Relaxed point defects in CdHSBr (Pmn21)

Each is one defect in a periodic cell, named by the atoms that it adds and removes. Nearby atoms may have rearranged, and its site needn't be the most stable one. Unless it was free, the lattice is the bulk crystal's, which may come from another functional.

Cd in place of one Br atom (Br11Cd13H12S12, charge -2, atomic moments summing to 0.6 μB), loosely relaxed in r2SCAN+rVV10:
48
Lattice="4.021 -6.6945 6.1977 4.021 -6.6945 -6.1977 8.042 6.6945 0" pbc="T T T"
Br 6.093 -3.973 -4.701
Br 9.966 -3.93 -4.616
S 12.018 -0.582 -4.573
Cd 6.029 -8.262 -3.185
Cd 9.993 -1.525 -3.161
Cd 5.679 -1.402 -3.199
H 5.839 -5.331 -2.635
H 10.318 -5.23 -2.614
H 10.007 1.389 -2.388
Br 8.058 -9.458 -1.552
S 5.95 -6.22 -1.621
S 10.168 -6.12 -1.602
Cd 3.997 -2.904 -1.634
Br 12.005 -2.757 -1.463
Br 7.974 -2.67 -1.507
S 6.023 0.67 -1.465
Br 8.124 3.943 -1.495
S 9.986 0.433 -1.434
Cd 8.014 -5.107 -0.514
Cd 3.963 1.484 -0.108
Cd 8.035 1.553 -0.073
Cd 8.029 -11.854 -0.023
Cd 12.063 -5.208 0.015
Cd 4.003 -4.961 0.075
H 8.102 -7.948 0.422
H 12.132 -1.336 0.619
H 7.983 5.198 0.623
H 11.919 -8.185 0.713
H 4.086 -1.727 0.687
H 8.122 -1.465 0.671
S 8.069 -6.89 1.265
Br 14.066 -3.98 1.532
Br 10.112 -3.879 1.582
S 4.071 -0.678 1.551
S 8.12 -0.52 1.641
S 12.185 -0.449 1.644
S 11.924 -7.258 1.702
Br 6.28 -3.952 1.751
Br 9.821 2.678 1.811
Cd 6.343 -8.096 2.927
Cd 6.115 -1.565 3.027
Cd 10.191 -1.51 3.02
H 6.014 -5.153 3.787
H 10.034 -5.052 3.786
H 9.996 1.444 3.837
S 5.956 -6.129 4.734
Br 8.124 -2.688 4.724
S 10.059 0.479 4.789

Cd in place of one S atom (Br12Cd13H12S11, charge +2), loosely relaxed in r2SCAN+rVV10:
48
Lattice="4.021 -6.6945 6.1977 4.021 -6.6945 -6.1977 8.042 6.6945 0" pbc="T T T"
Br 6.003 -3.91 -4.758
Br 10.094 -3.948 -4.645
S 12.131 -0.644 -4.615
Cd 5.866 -1.371 -3.413
Cd 10.039 -1.446 -3.305
Cd 6.034 -8.413 -3.161
H 10.253 -5.378 -2.667
H 5.857 -5.347 -2.628
H 10.018 1.528 -2.431
H 6.356 1.632 -2.15
Br 4.054 -2.74 -1.752
Br 7.944 -2.53 -1.732
Br 8.078 -9.568 -1.631
S 6.034 -6.221 -1.603
S 10.122 -6.243 -1.623
Br 12.014 -2.818 -1.628
Br 7.848 3.797 -1.562
S 10.016 0.515 -1.532
S 6.034 0.538 -1.423
Cd 8.103 -4.973 -0.754
Cd 4.022 -5.402 -0.151
Cd 12.121 -5.236 -0.231
Cd 8.011 -11.901 0.069
Cd 8.1 1.39 0.068
Cd 4.07 1.529 0.146
H 3.959 -1.541 0.518
H 11.99 -8.26 0.56
H 12.171 -1.683 0.632
H 8.069 -1.588 0.633
H 8.052 5.14 0.581
Br 6.102 -4.064 1.293
Br 9.939 -4.035 1.329
Br 10.164 2.661 1.407
S 12 -7.264 1.473
Br 14.011 -3.982 1.482
S 3.966 -0.667 1.553
S 8.021 -0.688 1.644
S 12.179 -0.714 1.582
H 8.385 -7.097 1.98
Cd 7.98 -5.466 2.793
Cd 5.941 -1.651 2.955
Cd 10.082 -1.512 2.962
Cd 5.845 -8.501 3.23
H 10.205 1.464 3.716
H 5.459 -5.275 3.89
Br 8.016 -3.019 4.426
S 6.114 -6.226 4.599
S 10.172 0.504 4.672

Cd in place of one S atom (Br12Cd13H12S11, charge +4), relaxed in r2SCAN+rVV10:
48
Lattice="4.021 -6.6945 6.1977 4.021 -6.6945 -6.1977 8.042 6.6945 0" pbc="T T T"
Br 6.001 -3.879 -4.749
S 12.032 -0.687 -4.564
Br 10.125 -3.948 -4.549
Cd 10.007 -1.368 -3.151
Cd 5.905 -8.291 -3.125
Cd 6.155 -1.547 -3.068
H 9.996 -5.429 -2.586
H 5.895 -5.259 -2.483
H 10.058 1.628 -2.385
H 6.542 1.548 -1.977
Br 4.079 -2.696 -1.794
S 10.079 -6.329 -1.562
Br 12.006 -2.806 -1.552
Br 8.12 -2.618 -1.561
Br 8.064 -9.42 -1.49
S 6.028 -6.189 -1.504
S 5.767 0.541 -1.503
S 9.958 0.646 -1.456
Br 7.803 3.801 -1.506
H 8.725 -8.149 -1.173
Cd 8.097 -5.041 -0.522
Cd 12.074 -5.238 -0.182
Cd 3.995 -5.472 -0.058
Cd 8.231 1.706 0.241
Cd 7.953 -11.909 0.337
Cd 4.103 1.569 0.347
H 8.326 -1.388 0.502
H 3.855 -1.516 0.565
H 7.942 5.127 0.604
H 12.005 -8.277 0.716
H 12.095 -1.726 0.717
Br 9.833 -4.142 1.446
Br 6.09 -4.031 1.406
S 8.201 -0.525 1.543
S 11.957 -7.245 1.587
Br 13.948 -3.945 1.558
S 3.919 -0.667 1.62
S 12.157 -0.741 1.65
Br 10.337 2.764 1.584
Cd 6.131 -1.493 2.596
Cd 10.083 -1.37 3.1
Cd 7.931 -5.019 3.223
Cd 5.825 -8.474 3.306
H 10.192 1.604 3.818
H 5.18 -5.451 3.893
S 6.057 -6.198 4.6
Br 7.979 -2.662 4.564
S 10.216 0.646 4.777

Cd in place of one S atom (Br12Cd13H12S11, charge -2), relaxed in r2SCAN+rVV10:
48
Lattice="4.021 -6.6945 6.1977 4.021 -6.6945 -6.1977 8.042 6.6945 0" pbc="T T T"
Br 6.183 -3.899 -4.704
Br 10.054 -3.875 -4.582
S 12.155 -0.571 -4.621
S 8.244 -0.552 -4.522
Cd 6.069 -8.248 -3.189
Cd 6.085 -1.488 -3.118
Cd 10.215 -1.465 -3.125
H 5.49 -5.215 -2.84
H 10.445 -5.289 -2.69
H 10.027 1.514 -2.363
S 5.835 -6.027 -1.813
S 10.262 -6.164 -1.667
Br 8.061 3.885 -1.556
Br 12.107 -2.775 -1.514
Br 8.09 -2.69 -1.496
Br 8 -9.21 -1.353
S 10.03 0.554 -1.41
S 6.104 0.576 -1.298
Br 4.088 -2.88 -1.249
Cd 8.116 -5.213 -0.697
Cd 3.983 1.457 -0.094
Cd 8.019 -11.726 0.009
Cd 12.116 -5.263 -0.017
Cd 4.084 -5.25 -0.007
Cd 8.065 1.572 0.08
H 7.235 -6.29 0.442
H 8.003 5.25 0.55
H 4.069 -1.522 0.633
H 8.083 -1.475 0.62
H 12.05 -1.514 0.714
H 12.134 -8.263 0.798
Br 10.058 -4.049 1.527
Cd 8.107 -7.322 1.618
Br 14.045 -4.057 1.569
S 4.061 -0.591 1.631
S 11.915 -0.535 1.636
Br 6 -4.039 1.739
S 8.021 -0.597 1.651
Br 10.038 2.721 1.683
Cd 6.019 -1.672 2.995
Cd 10.024 -1.632 3.033
Cd 6.077 -8.206 3.109
H 10.057 1.419 3.737
H 5.909 -5.289 3.81
H 10.166 -5.24 3.874
Br 8.059 -2.778 4.676
S 10.104 0.497 4.725
S 5.894 -6.134 4.869

Cd in place of one S atom (Br12Cd13H12S11, charge -1, atomic moments summing to 0.6 μB), loosely relaxed in r2SCAN+rVV10:
48
Lattice="4.021 -6.6945 6.1977 4.021 -6.6945 -6.1977 8.042 6.6945 0" pbc="T T T"
Br 6.153 -4.014 -4.718
Br 10.049 -3.906 -4.646
S 12.098 -0.584 -4.642
Cd 6.019 -8.242 -3.188
Cd 5.891 -1.505 -3.157
Cd 10.12 -1.462 -3.181
H 5.615 -5.223 -2.726
H 10.357 -5.224 -2.64
H 10.077 1.493 -2.362
S 5.854 -6.078 -1.705
S 10.223 -6.11 -1.617
Br 8 -2.642 -1.551
Br 8.092 3.891 -1.552
Br 12.061 -2.748 -1.533
S 10.05 0.527 -1.415
S 6.054 0.56 -1.426
Br 4.068 -2.865 -1.276
Br 7.985 -9.168 -1.248
Cd 8.07 -5.146 -0.649
Cd 8.051 -11.834 -0.064
Cd 4.031 1.461 -0.074
Cd 12.112 -5.225 0.007
Cd 8.042 1.515 -0.017
Cd 4.043 -5.257 0.052
H 8.07 -1.508 0.65
H 8.026 5.174 0.578
H 12.07 -8.244 0.732
H 4.08 -1.53 0.717
H 12.127 -1.521 0.722
H 7.551 -5.988 0.82
Cd 7.995 -7.706 1.271
Br 10.092 -3.963 1.525
Br 14.071 -4.115 1.577
S 8.071 -0.572 1.629
S 12.097 -7.269 1.669
S 4.041 -0.567 1.676
S 12.106 -0.571 1.685
Br 10.016 2.713 1.657
Br 5.898 -3.935 1.782
Cd 6.064 -1.563 3.037
Cd 10.087 -1.58 3.007
Cd 6.171 -8.295 3.197
H 6.034 -5.28 3.73
H 10.042 1.451 3.738
H 10.06 -5.211 3.779
Br 8.098 -2.753 4.655
S 10.089 0.518 4.72
S 6.005 -6.153 4.775

H in place of one S atom (Br12Cd12H13S11, charge +1), loosely relaxed in r2SCAN+rVV10:
48
Lattice="4.021 -6.6945 6.1977 4.021 -6.6945 -6.1977 8.042 6.6945 0" pbc="T T T"
Br 10.049 -3.956 -4.664
Br 6.036 -3.886 -4.7
S 12.151 -0.516 -4.638
Cd 10.13 -1.426 -3.324
Cd 6.056 -8.255 -3.173
Cd 6.204 -1.614 -3.042
H 5.951 -5.213 -2.479
H 10.075 -5.237 -2.472
H 10.096 1.577 -2.416
Br 4.042 -2.695 -1.772
Br 8.038 -9.441 -1.578
Br 12.061 -2.734 -1.639
S 6.044 -6.143 -1.495
S 10.038 -6.148 -1.463
Br 8.219 -2.611 -1.539
S 6.009 0.526 -1.509
S 10.075 0.566 -1.516
Br 7.861 3.868 -1.506
Cd 8.04 -4.986 -0.291
Cd 8.034 -11.825 -0.102
Cd 12.042 -5.116 -0.071
Cd 8.044 1.43 -0.052
Cd 4.029 -5.307 -0.024
Cd 4.033 1.516 -0.05
H 11.999 -8.202 0.616
H 4.032 -1.533 0.644
H 8.101 5.231 0.59
H 12.11 -1.626 0.727
H 8.026 -1.533 0.706
H 8.043 -7.781 0.852
H 8.033 -7.277 1.406
Br 6.067 -4.015 1.434
Br 10.097 2.753 1.414
Br 9.974 -4.022 1.522
Br 14.056 -3.88 1.495
S 12.003 -7.253 1.586
S 4.035 -0.581 1.603
S 12.103 -0.655 1.672
S 8.002 -0.571 1.658
Cd 5.997 -1.558 3.068
Cd 9.989 -1.502 3.05
Cd 5.821 -8.367 3.298
H 6.055 -5.256 3.68
H 10.062 -5.227 3.715
H 10.019 1.526 3.756
Br 8.006 -2.786 4.599
S 6.046 -6.145 4.702
S 10.029 0.58 4.725

H in place of one Cd atom (Br12Cd11H13S12, charge -1), loosely relaxed in r2SCAN+rVV10:
48
Lattice="4.021 -6.6945 6.1977 4.021 -6.6945 -6.1977 8.042 6.6945 0" pbc="T T T"
Br 5.968 -3.866 -4.64
Br 10.098 -3.897 -4.616
S 12.139 -0.543 -4.542
Cd 10.148 -1.433 -3.189
Cd 6.004 -8.192 -3.117
Cd 6.024 -1.525 -3.149
H 10.022 1.512 -2.462
H 6.04 -5.129 -2.441
H 10.14 -5.131 -2.365
Br 7.991 -9.386 -1.647
Br 3.982 -2.699 -1.553
Br 8.079 -2.699 -1.565
Br 8.006 3.913 -1.574
S 6.058 -6.057 -1.451
Br 12.068 -2.79 -1.515
S 10.024 0.575 -1.476
S 10.138 -6.094 -1.414
S 5.862 0.593 -1.447
Cd 12.268 -5.213 -0.071
Cd 4.013 -5.143 -0.07
Cd 7.972 1.482 -0.099
Cd 8.094 -5.123 -0.035
Cd 3.957 1.702 0.126
H 8.045 -8.175 0.642
H 11.961 -1.489 0.591
H 3.99 -1.391 0.602
H 12.046 -8.188 0.715
H 7.96 -1.522 0.699
H 8.109 5.108 0.799
Br 14.152 -4.013 1.542
Br 6.019 -3.9 1.548
Br 10.025 2.731 1.492
S 8.014 -7.243 1.63
Br 10.059 -3.893 1.567
S 7.95 -0.556 1.648
S 12.008 -0.562 1.581
S 3.97 -0.465 1.592
S 12.075 -7.225 1.666
Cd 5.951 -8.386 2.875
Cd 5.919 -1.443 3.098
Cd 9.992 -1.437 3.075
H 5.891 -5.243 3.623
H 9.943 -5.162 3.774
H 10.179 1.462 3.781
S 5.922 -6.181 4.611
Br 7.975 -2.756 4.638
S 10.258 0.519 4.747
H 4.583 -6.009 4.927

One H vacancy (Br24Cd24H23S24, charge -1), relaxed in r2SCAN+rVV10:
95
Lattice="0 -13.389 0 12.0631 -6.6945 0 0 -6.6945 12.3954" pbc="T T T"
Cd 0.002 -5.452 0.174
H 4.049 -14.924 0.64
H 8.06 -14.877 0.631
H 4.009 -8.191 0.643
H 8.023 -8.228 0.638
H 0.004 -1.51 0.604
Br 10.013 -17.382 1.508
Br 6.035 -17.32 1.484
Br 2.06 -10.693 1.517
Br 6.037 -10.626 1.487
Br 10.049 -10.609 1.49
S 0.008 -7.555 1.484
Br 2.02 -3.912 1.49
S 0.004 -13.954 1.577
S 4.043 -13.963 1.594
S 8.029 -13.921 1.589
S 8.028 -7.268 1.593
S 4.033 -7.234 1.6
Cd 10.142 -14.779 2.936
Cd 2.014 -14.888 3.004
Cd 6.055 -14.893 3.024
Cd 6.014 -8.197 3.022
Cd 10.057 -8.192 3.005
Cd 1.924 -8.116 2.961
H 10.072 -18.56 3.732
H 6.025 -18.55 3.731
H 1.993 -11.87 3.734
H 6.028 -11.854 3.733
H 10.057 -11.82 3.769
H 1.998 -5.147 3.755
Br 4.037 -16.117 4.594
Br 8.096 -16.094 4.565
Br 3.971 -9.404 4.571
Br 8.032 -9.424 4.59
Br 0.004 -2.726 4.596
S 10.057 -19.515 4.695
S 2.007 -12.824 4.697
S 6.022 -12.802 4.7
S 10.042 -12.787 4.718
Br 0.003 -9.464 4.659
S 2.018 -6.097 4.719
S 6.039 -6.107 4.7
Cd 4.021 -18.554 6.122
Cd 8.057 -18.532 6.099
Cd 8.038 -11.86 6.125
Cd 0 -11.842 6.121
Cd 4.004 -11.841 6.103
Cd 0 -5.157 6.125
H 0.003 -14.863 6.824
H 4.017 -14.875 6.826
H 8.067 -14.887 6.833
H 0.004 -8.186 6.808
H 3.994 -8.193 6.838
H 8.048 -8.181 6.826
Br 2.022 -17.288 7.681
Br 6.04 -17.297 7.669
Br 10.031 -17.327 7.71
Br 2.027 -10.63 7.713
Br 6.019 -10.606 7.674
Br 10.037 -10.592 7.678
S 8.048 -20.622 7.793
S -0.001 -13.913 7.789
S 4.011 -13.928 7.795
S 8.061 -13.946 7.808
S 0 -7.244 7.788
S 3.998 -7.247 7.809
Cd 6.029 -21.57 9.208
Cd 10.063 -21.563 9.233
Cd 1.997 -14.869 9.236
Cd 6.029 -14.878 9.21
Cd 10.085 -14.902 9.24
Cd 1.978 -8.205 9.245
H 1.99 -18.554 9.944
H 6.022 -18.542 9.923
H 10.073 -11.857 9.939
H 6.037 -11.85 9.929
H 10.153 -18.519 9.989
H 1.934 -11.825 9.987
Br -0.001 -16.156 10.73
Br 8.03 -22.817 10.779
Br 4.029 -16.128 10.78
Br 8.032 -16.127 10.786
Br 0.002 -9.48 10.788
Br 4.028 -9.431 10.788
S 1.992 -19.508 10.902
S 6.031 -19.493 10.885
S 10.08 -19.502 10.914
S 1.992 -12.806 10.916
S 6.035 -12.801 10.892
S 10.075 -12.814 10.894
Cd 4.015 -18.571 12.313
Cd 8.061 -18.552 12.303
Cd 4.008 -11.863 12.313
Cd 8.057 -11.876 12.31
Cd 12.062 -25.187 12.359
